Computed properties of Sr2Sb3AsP2 (P1)

This crystal was derived from BaAs2P (C2/m; itself a constructed crystal) by replacing 75% of the As by Sb in an ordered pattern, then replacing Ba by Sr.

How was it computed?
The geometry is from HSE06 (VASP, 520 eV cutoff). Single-point runs followed with r2SCAN-L (VASP). Values from r2SCAN (VASP) and the machine-learned potential PET-OMat-S follow a separate relaxation.

Computing times, on virtual CPUs of a shared AMD EPYC server
Method | k-points | One run
HSE06 (VASP) | 2×2×3 | 4.7 min on 8 CPUs
r2SCAN (VASP) | 6×6×8 | 2.8 min on 12 CPUs
r2SCAN-L (VASP) | 6×6×8 | 6.9 min on 8 CPUs
PET-OMat-S | n/a | under 1 s on 1 CPU
One run is the wall time to compute the 8-atom cell from scratch, at fixed geometry with those k-points, plus any analysis of its bands, orbitals and charges, which differs between methods. Semilocal runs correct the energies, forces and stresses of HSE06 (VASP) for a coarse k-mesh, and a single run's time leaves them out.

Spin-orbit coupling is left out of the properties listed below, though the crystal holds Sb. The formation energy's elemental references include orthorhombic P. r2SCAN-L is an orbital-free form of r2SCAN, which takes the density's Laplacian in place of the kinetic energy density. r2SCAN-L typically makes a semiconductor's gap 0.8 eV too narrow. The HSE06 k-mesh is coarse, which can put its gap about 0.05 eV off.

Where are the atoms?
The crystal is triclinic (P1). Its primitive cell in fractional coordinates:
a, b, c = 7.201, 7.446, 5.015 Å; α, β, γ = 109.42°, 109.51°, 68.61°
P 0.3941 0.4163 0.9793
P 0.5872 0.6028 0.0383
Sb 0.8503 0.364 0.7602
Sb 0.6456 0.1488 0.2393
Sb 0.3429 0.8405 0.727
As 0.1553 0.6263 0.2468
Sr 0.1838 0.195 0.3373
Sr 0.8407 0.8062 0.6717

What does the calculation predict?
Property | Method and value
Band gap (eV) | HSE06 gives 0.46, r2SCAN gives 0.20, r2SCAN-L gives 0.23
Formation energy (eV/atom) | HSE06 gives −0.543, r2SCAN gives −0.586, PET-OMat-S gives −0.455
Volume per atom (Å³) | HSE06 gives 28.64, r2SCAN gives 28.94, PET-OMat-S gives 29.18
Bulk modulus (GPa) | PET-OMat-S gives 35

What is known of its stability?
At 0 K, PET-OMat-S finds no imaginary vibration in a supercell of 64 atoms.